Relaxed structures from a DFT study of the 30° Shockley partial in ZnS (F-43m)

They can include metastable forms and reference structures, such as a clean host or a free molecule. Learned potentials proposed many of the starting structures, and made any amorphous part.

A clean dipole's atoms and cell (144 S and 144 Zn atoms), relaxed in r2SCAN:
288
Lattice="20.4563 -18.6886 0.9004 19.2761 18.6886 -1.0932 0 0 7.6228" pbc="T T T"
S 10.472 8.919 -0.52
Zn 25.918 9.763 -0.517
S 25.914 12.068 -0.478
S 14.931 5.815 -0.371
Zn 23.748 6.636 -0.41
S 17.117 8.926 -0.373
S 23.73 8.953 -0.426
Zn 12.683 9.678 -0.429
Zn 19.319 9.711 -0.373
S 12.707 12.037 -0.427
S 19.33 12.044 -0.352
Zn 14.927 12.798 -0.359
Zn 21.535 12.844 -0.384
Zn 21.624 3.506 -0.265
S 21.57 5.831 -0.347
Zn 17.128 6.586 -0.34
S 21.565 15.171 -0.317
Zn 17.199 15.936 -0.272
S 24.023 -0.407 -0.074
Zn 13.018 0.368 -0.054
Zn 19.609 0.387 -0.09
Zn 26.15 0.436 -0.103
S 15.379 -3.509 0.129
Zn 17.551 -2.723 0.07
Zn 24.191 -2.748 0.108
S 26.515 -6.608 0.227
S 28.741 -3.45 0.213
S 13.246 -6.631 0.312
Zn 28.724 -5.84 0.298
Zn 10.987 -2.717 0.27
Zn 8.844 -5.841 0.512
Zn 30.98 -2.78 0.529
S 8.826 -3.549 0.583
S 35.429 -3.543 0.612
Zn 4.504 -2.703 0.714
S 37.763 -0.41 0.749
S 4.571 -0.376 0.827
S 31.173 -0.401 0.799
Zn 35.6 0.387 0.795
Zn 2.419 0.408 0.91
Zn 9.012 0.279 1.037
S 35.75 2.716 0.984
Zn 4.864 3.497 1.13
Zn 31.475 3.605 1.117
S 31.458 5.898 1.188
Zn 29.25 0.627 1.319
S 9.342 2.647 1.295
Zn 7.148 6.559 1.324
S 29.261 2.871 1.358
Zn 27.034 6.689 1.366
S 27.029 8.989 1.378
Zn 24.821 12.856 1.44
Zn 11.58 3.366 1.508
S 11.576 5.757 1.451
S 24.868 5.854 1.493
Zn 13.778 6.546 1.523
S 13.791 8.905 1.483
S 20.427 8.935 1.531
Zn 15.999 9.682 1.53
Zn 22.621 9.732 1.486
S 16.023 12.029 1.546
S 22.62 12.052 1.513
S 16.137 2.714 1.63
S 22.746 2.714 1.649
Zn 24.894 3.542 1.567
S 18.259 5.823 1.571
Zn 20.448 6.607 1.558
Zn 18.235 12.816 1.559
S 18.278 15.154 1.626
Zn 20.495 15.959 1.6
Zn 18.319 3.489 1.651
S 20.731 -0.401 1.83
S 27.322 -0.389 1.83
Zn 16.313 0.382 1.811
Zn 22.894 0.391 1.816
S 14.159 -0.402 1.853
S 23.071 -15.944 1.997
Zn 18.688 -15.169 2.022
S 18.677 -3.503 1.984
S 25.35 -3.497 2.032
Zn 14.246 -2.723 2.026
Zn 20.862 -2.733 1.974
S 18.745 -12.837 2.095
S 25.365 -12.84 2.109
Zn 20.958 -12.054 2.076
S 20.972 -9.716 2.096
Zn 23.182 -8.951 2.112
Zn 16.57 -8.93 2.134
S 16.541 -6.609 2.114
S 23.175 -6.605 2.076
Zn 25.381 -5.855 2.119
Zn 18.732 -5.831 2.066
Zn 27.557 -2.76 2.081
Zn 14.392 -12.026 2.176
S 27.613 -9.757 2.193
S 14.373 -9.717 2.212
S 29.836 -6.615 2.221
Zn 12.132 -5.837 2.219
S 12.093 -3.54 2.164
Zn 29.821 -8.989 2.273
Zn 9.956 -8.927 2.356
S 9.941 -6.628 2.404
Zn 32.06 -5.886 2.374
S 32.1 -3.521 2.437
Zn 34.342 -2.771 2.521
Zn 7.75 -2.692 2.503
S 5.549 -3.526 2.604
S 34.476 -0.422 2.688
Zn 5.725 0.363 2.743
Zn 32.349 0.43 2.729
Zn 38.876 0.395 2.663
S 1.31 -0.392 2.808
S 7.815 -0.447 2.804
Zn 34.703 3.53 2.9
S 5.953 2.715 3.037
S 32.487 2.737 3.006
Zn 30.362 6.683 3.109
Zn 8.237 3.336 3.216
S 8.246 5.748 3.233
Zn 28.125 3.64 3.276
S 28.155 5.924 3.259
Zn 10.452 6.535 3.338
S 10.469 8.911 3.289
Zn 25.918 9.762 3.295
S 25.912 12.066 3.334
S 12.784 2.676 3.447
S 14.929 5.809 3.438
Zn 23.747 6.636 3.402
S 17.117 8.924 3.438
S 23.73 8.952 3.386
Zn 12.68 9.674 3.381
Zn 19.318 9.71 3.439
S 12.706 12.034 3.383
Zn 21.535 12.843 3.427
S 26.016 2.742 3.477
Zn 14.968 3.462 3.513
Zn 21.624 3.505 3.547
S 21.569 5.831 3.465
Zn 17.126 6.583 3.47
S 19.33 12.043 3.46
Zn 14.926 12.797 3.451
S 21.565 15.17 3.496
Zn 17.199 15.936 3.539
S 19.453 2.715 3.569
S 10.904 -0.494 3.687
S 17.438 -0.395 3.732
S 24.024 -0.408 3.738
Zn 19.606 0.386 3.721
Zn 26.151 0.436 3.709
Zn 12.991 0.323 3.759
S 19.759 -15.959 3.921
Zn 21.984 -15.169 3.904
S 15.373 -3.505 3.939
S 21.999 -3.504 3.892
Zn 17.547 -2.723 3.881
Zn 24.192 -2.748 3.919
S 22.046 -12.829 3.979
Zn 24.269 -12.066 4.009
Zn 17.666 -12.046 4.008
S 17.667 -9.72 4.035
S 24.29 -9.715 4.022
Zn 19.869 -8.941 4.003
S 19.85 -6.608 3.974
S 26.514 -6.603 4.037
Zn 15.424 -5.823 4.02
Zn 22.048 -5.844 3.975
S 28.741 -3.449 4.024
S 15.459 -12.838 4.071
Zn 26.508 -8.968 4.084
Zn 13.268 -8.931 4.125
S 13.242 -6.624 4.12
Zn 28.725 -5.838 4.11
Zn 11.001 -2.715 4.102
S 11.067 -9.706 4.247
Zn 8.84 -5.833 4.328
Zn 30.98 -2.779 4.34
S 8.823 -3.546 4.393
S 35.429 -3.544 4.423
Zn 4.504 -2.707 4.526
S 31.173 -0.4 4.611
S 37.763 -0.41 4.559
Zn 35.6 0.388 4.605
S 4.573 -0.38 4.652
Zn 2.421 0.407 4.725
S 35.75 2.716 4.796
Zn 4.855 3.501 4.929
Zn 31.475 3.606 4.929
S 31.458 5.899 4.999
Zn 29.251 0.627 5.131
Zn 7.143 6.569 5.11
S 9.41 2.651 5.164
S 29.261 2.871 5.169
Zn 27.034 6.688 5.177
S 27.029 8.988 5.19
Zn 11.615 3.425 5.315
S 11.591 5.792 5.262
S 24.868 5.853 5.304
Zn 13.794 6.561 5.333
S 13.796 8.916 5.294
S 20.429 8.937 5.343
Zn 16.004 9.687 5.341
Zn 22.623 9.736 5.297
S 22.625 12.057 5.325
Zn 24.827 12.862 5.251
Zn 9.696 0.278 5.424
S 16.134 2.715 5.439
Zn 24.895 3.541 5.378
S 18.258 5.824 5.382
Zn 20.447 6.608 5.369
S 16.024 12.032 5.357
Zn 18.236 12.818 5.37
S 18.277 15.155 5.438
Zn 20.493 15.96 5.412
S 22.746 2.714 5.46
Zn 18.316 3.49 5.461
S 20.73 -0.401 5.64
S 27.322 -0.389 5.642
Zn 16.315 0.384 5.627
Zn 22.894 0.39 5.627
S 14.164 -0.403 5.675
S 23.067 -15.944 5.808
Zn 18.689 -15.169 5.834
S 18.676 -3.503 5.793
S 25.35 -3.497 5.844
Zn 14.251 -2.721 5.845
Zn 20.861 -2.733 5.785
S 18.745 -12.837 5.907
S 25.363 -12.837 5.915
Zn 20.959 -12.054 5.888
S 20.973 -9.716 5.909
Zn 23.183 -8.952 5.924
Zn 16.569 -8.929 5.944
S 16.54 -6.609 5.923
S 23.175 -6.605 5.888
Zn 25.381 -5.856 5.933
Zn 18.731 -5.831 5.876
Zn 27.557 -2.759 5.893
Zn 14.392 -12.025 5.986
S 27.612 -9.75 5.997
S 14.372 -9.716 6.022
S 29.837 -6.615 6.032
Zn 12.135 -5.846 6.038
S 12.102 -3.551 5.989
Zn 29.823 -8.991 6.083
Zn 9.957 -8.931 6.167
S 9.943 -6.632 6.213
Zn 32.061 -5.887 6.185
S 32.101 -3.521 6.248
Zn 34.343 -2.771 6.332
Zn 7.769 -2.706 6.321
S 5.561 -3.515 6.417
S 34.477 -0.422 6.5
Zn 32.349 0.43 6.541
Zn 38.873 0.396 6.474
S 1.305 -0.391 6.618
S 7.815 -0.415 6.594
Zn 5.702 0.417 6.552
Zn 34.703 3.531 6.711
S 5.959 2.747 6.84
S 32.488 2.737 6.817
Zn 30.361 6.682 6.921
Zn 8.235 3.44 7.005
S 8.241 5.807 7.034
Zn 28.125 3.639 7.088
S 28.155 5.924 7.071
Zn 10.463 6.546 7.156
S 12.793 2.696 7.26
S 26.015 2.742 7.289
Zn 14.983 3.471 7.33
S 19.453 2.715 7.379
S 10.898 -0.446 7.513
S 17.444 -0.396 7.544
S 19.759 -15.958 7.733
Zn 21.984 -15.169 7.718
S 21.998 -3.504 7.703
S 22.048 -12.829 7.791
Zn 24.273 -12.069 7.823
Zn 17.666 -12.046 7.819
S 17.666 -9.719 7.846
S 24.292 -9.718 7.834
Zn 19.868 -8.941 7.814
S 19.849 -6.607 7.785
Zn 15.426 -5.827 7.832
Zn 22.047 -5.843 7.786
S 15.458 -12.838 7.882
Zn 26.512 -8.976 7.899
Zn 13.269 -8.936 7.938
S 11.066 -9.706 8.06

A clean dipole's atoms and cell (142 S and 142 Zn atoms), relaxed in r2SCAN:
284
Lattice="20.2508 -18.627 0.946 19.2735 18.627 -1.1809 0 0 7.6228" pbc="T T T"
Zn 25.858 9.636 -0.572
S 23.656 8.893 -0.477
Zn 12.662 9.705 -0.502
S 12.692 12.042 -0.525
S 25.873 11.992 -0.535
Zn 21.473 12.771 -0.452
S 21.475 5.797 -0.379
Zn 23.687 6.549 -0.438
Zn 17.041 6.552 -0.384
S 17.044 8.89 -0.432
Zn 19.251 9.667 -0.429
S 19.276 12.003 -0.422
Zn 14.894 12.841 -0.439
S 21.551 15.106 -0.391
Zn 17.156 15.925 -0.358
S 19.331 2.705 -0.266
Zn 21.56 3.46 -0.274
Zn 27.919 3.543 -0.238
S 23.879 -0.388 -0.058
Zn 19.48 0.38 -0.106
Zn 12.32 0.137 0.044
Zn 26.181 0.278 -0.021
S 21.838 -3.483 0.071
Zn 17.443 -2.725 0.082
Zn 24.061 -2.696 0.09
S 15.236 -3.477 0.174
S 28.555 -3.41 0.19
Zn 15.325 -5.807 0.255
Zn 28.534 -5.723 0.277
S 13.123 -6.564 0.405
Zn 10.882 -2.2 0.431
Zn 30.726 -2.51 0.474
Zn 8.773 -5.81 0.551
S 8.858 -3.46 0.622
S 35.184 -3.453 0.563
Zn 4.468 -2.757 0.739
S 37.551 -0.374 0.698
Zn 9.605 0.159 0.698
Zn 35.309 0.407 0.746
S 30.914 -0.281 0.751
S 4.686 -0.424 0.86
Zn 2.476 0.385 0.907
S 35.655 2.734 0.913
Zn 31.256 3.649 1.037
S 9.379 2.535 1.119
Zn 4.876 3.483 1.061
S 31.326 5.961 1.143
S 29.261 2.597 1.208
Zn 7.148 6.581 1.202
S 26.948 8.859 1.327
Zn 11.525 3.437 1.39
S 11.552 5.756 1.383
Zn 26.989 6.504 1.351
S 13.756 8.906 1.415
Zn 22.552 9.66 1.428
S 22.569 11.998 1.445
Zn 24.761 12.755 1.369
S 18.157 5.8 1.528
S 24.777 5.781 1.465
Zn 13.753 6.573 1.462
Zn 20.371 6.562 1.519
S 20.35 8.898 1.475
Zn 15.959 9.696 1.467
S 15.984 12.031 1.467
Zn 18.19 12.797 1.487
S 18.262 15.129 1.54
Zn 20.465 15.9 1.524
S 15.999 2.691 1.592
Zn 24.847 3.427 1.615
Zn 18.224 3.471 1.623
S 22.629 2.693 1.652
S 13.931 -0.429 1.783
S 20.549 -0.388 1.824
Zn 16.162 0.375 1.764
Zn 22.789 0.355 1.831
S 27.289 -0.3 1.896
S 22.928 -15.919 2.004
Zn 18.559 -15.121 2.04
S 18.53 -3.477 1.997
S 25.178 -3.478 2.008
Zn 20.746 -2.708 1.968
Zn 27.368 -2.541 2.009
S 18.615 -12.786 2.121
S 25.196 -12.821 2.088
Zn 20.808 -12.017 2.084
S 20.828 -9.687 2.107
Zn 23.03 -8.909 2.1
S 23.015 -6.586 2.066
Zn 18.613 -5.805 2.086
Zn 25.222 -5.786 2.09
Zn 14.179 -2.731 2.104
Zn 14.249 -11.96 2.221
S 27.428 -9.72 2.155
Zn 16.439 -8.894 2.171
S 16.406 -6.562 2.162
S 29.634 -6.578 2.2
S 11.949 -3.401 2.245
S 14.234 -9.621 2.276
Zn 29.621 -8.91 2.251
Zn 12.006 -5.791 2.28
Zn 31.841 -5.808 2.321
S 31.895 -3.469 2.342
Zn 9.842 -8.945 2.391
S 9.838 -6.601 2.441
Zn 7.729 -2.743 2.516
Zn 34.099 -2.632 2.489
S 5.557 -3.53 2.629
S 8.123 -0.427 2.609
Zn 38.685 0.392 2.606
Zn 31.919 0.593 2.624
S 34.176 -0.315 2.668
Zn 5.843 0.361 2.724
S 1.376 -0.397 2.805
Zn 34.608 3.566 2.812
S 32.44 2.872 2.868
S 6.009 2.681 2.958
Zn 8.23 3.433 2.978
Zn 28.23 3.195 3.122
S 8.255 5.757 3.106
Zn 30.194 6.621 3.062
S 28.09 5.668 3.225
S 10.468 8.893 3.225
Zn 25.833 9.618 3.233
Zn 10.45 6.559 3.275
S 23.635 8.883 3.33
Zn 12.662 9.703 3.319
S 12.687 12.039 3.304
S 25.819 11.959 3.273
S 12.671 2.658 3.385
S 14.854 5.804 3.389
S 21.457 5.79 3.429
Zn 23.663 6.543 3.359
Zn 17.071 6.581 3.43
S 17.055 8.912 3.379
Zn 19.263 9.679 3.383
S 19.286 12.014 3.389
Zn 14.891 12.826 3.375
Zn 21.486 12.779 3.36
S 21.562 15.115 3.42
S 19.307 2.698 3.547
S 25.983 2.672 3.496
Zn 14.905 3.494 3.475
Zn 21.528 3.452 3.541
Zn 17.169 15.923 3.456
S 17.204 -0.387 3.727
S 23.874 -0.391 3.748
Zn 19.444 0.372 3.717
Zn 13.329 0.51 3.736
Zn 26.156 0.276 3.777
S 19.635 -15.907 3.945
Zn 21.826 -15.132 3.916
S 21.845 -3.483 3.881
Zn 17.447 -2.707 3.896
Zn 24.071 -2.697 3.904
S 21.9 -12.804 3.987
Zn 17.536 -11.991 4.036
Zn 24.097 -12.026 3.994
S 24.124 -9.701 4.011
Zn 19.737 -8.905 4.016
S 19.711 -6.577 3.989
S 26.314 -6.598 4.015
Zn 21.919 -5.802 3.969
S 15.246 -3.488 3.999
S 28.462 -3.447 4.001
S 15.344 -12.729 4.109
S 17.536 -9.661 4.069
Zn 26.327 -8.922 4.057
Zn 15.304 -5.824 4.072
Zn 28.495 -5.78 4.085
Zn 13.115 -8.873 4.185
S 13.081 -6.513 4.214
Zn 10.947 -3.259 4.245
Zn 30.679 -3.129 4.236
S 10.934 -9.665 4.293
Zn 8.713 -5.915 4.359
S 8.728 -3.565 4.432
S 35.207 -3.47 4.377
Zn 4.481 -2.734 4.548
S 37.576 -0.376 4.508
Zn 35.364 0.434 4.542
S 30.558 0.429 4.626
Zn 8.621 0.494 4.612
S 4.737 -0.404 4.651
Zn 2.506 0.379 4.709
S 35.633 2.76 4.732
Zn 31.413 3.582 4.818
S 29.51 2.259 4.929
S 9.326 2.635 4.93
Zn 4.889 3.481 4.869
S 31.319 5.893 4.944
Zn 7.157 6.563 5.019
Zn 26.955 6.519 5.069
S 26.938 8.872 5.126
S 11.542 5.726 5.201
S 13.756 8.892 5.23
Zn 22.553 9.652 5.246
Zn 24.758 12.743 5.2
Zn 11.573 3.39 5.296
S 18.156 5.793 5.344
S 24.758 5.795 5.263
Zn 13.741 6.559 5.291
Zn 20.373 6.558 5.337
S 20.35 8.894 5.29
Zn 15.958 9.692 5.283
S 15.986 12.028 5.283
S 22.566 11.991 5.262
Zn 18.191 12.797 5.297
Zn 20.468 15.902 5.335
S 15.984 2.683 5.406
S 22.635 2.695 5.443
Zn 18.215 3.463 5.445
Zn 24.85 3.453 5.352
S 18.265 15.129 5.357
S 20.563 -0.39 5.624
Zn 16.1 0.364 5.645
Zn 22.801 0.359 5.642
S 13.813 -0.403 5.744
S 27.258 -0.314 5.7
S 22.938 -15.921 5.811
S 18.533 -3.482 5.803
S 25.179 -3.479 5.826
Zn 20.747 -2.71 5.777
Zn 18.544 -15.115 5.857
S 18.616 -12.781 5.935
S 25.201 -12.823 5.896
Zn 20.809 -12.014 5.897
S 20.828 -9.685 5.921
Zn 23.029 -8.908 5.915
S 23.014 -6.586 5.882
Zn 18.612 -5.81 5.89
Zn 25.22 -5.784 5.916
Zn 14.154 -2.719 5.876
Zn 27.378 -2.548 5.91
Zn 14.239 -11.979 6.025
S 27.433 -9.729 5.968
Zn 16.433 -8.907 5.982
S 16.405 -6.573 5.968
S 29.636 -6.57 6.008
S 14.227 -9.638 6.071
Zn 29.622 -8.904 6.06
Zn 31.832 -5.765 6.148
Zn 9.832 -8.936 6.204
Zn 12.007 -5.799 6.173
S 11.959 -3.415 6.233
S 31.861 -3.4 6.173
S 9.834 -6.596 6.257
Zn 34.102 -2.627 6.267
S 5.545 -3.543 6.443
Zn 7.713 -2.763 6.384
S 34.202 -0.31 6.414
Zn 38.688 0.391 6.425
S 1.384 -0.394 6.61
S 8.009 -0.445 6.559
Zn 5.785 0.374 6.609
Zn 31.98 0.582 6.57
Zn 34.58 3.563 6.659
S 5.995 2.69 6.78
S 32.407 2.874 6.779
Zn 8.224 3.413 6.876
S 8.254 5.747 6.936
Zn 30.23 6.622 6.865
S 28.055 5.802 6.985
S 10.466 8.898 7.033
Zn 10.445 6.566 7.082
S 12.622 2.506 7.212
S 14.831 5.738 7.2
S 25.848 2.661 7.289
Zn 14.834 3.391 7.296
S 17.258 -0.4 7.515
S 19.641 -15.908 7.75
Zn 21.833 -15.132 7.72
S 21.905 -12.803 7.796
Zn 17.53 -11.994 7.848
Zn 24.102 -12.024 7.803
S 24.133 -9.697 7.821
Zn 19.733 -8.903 7.828
S 19.703 -6.576 7.801
S 26.344 -6.58 7.824
Zn 21.912 -5.803 7.781
S 15.336 -12.727 7.924
S 17.532 -9.662 7.882
Zn 26.335 -8.905 7.863
Zn 13.13 -8.91 7.995
S 10.938 -9.667 8.092
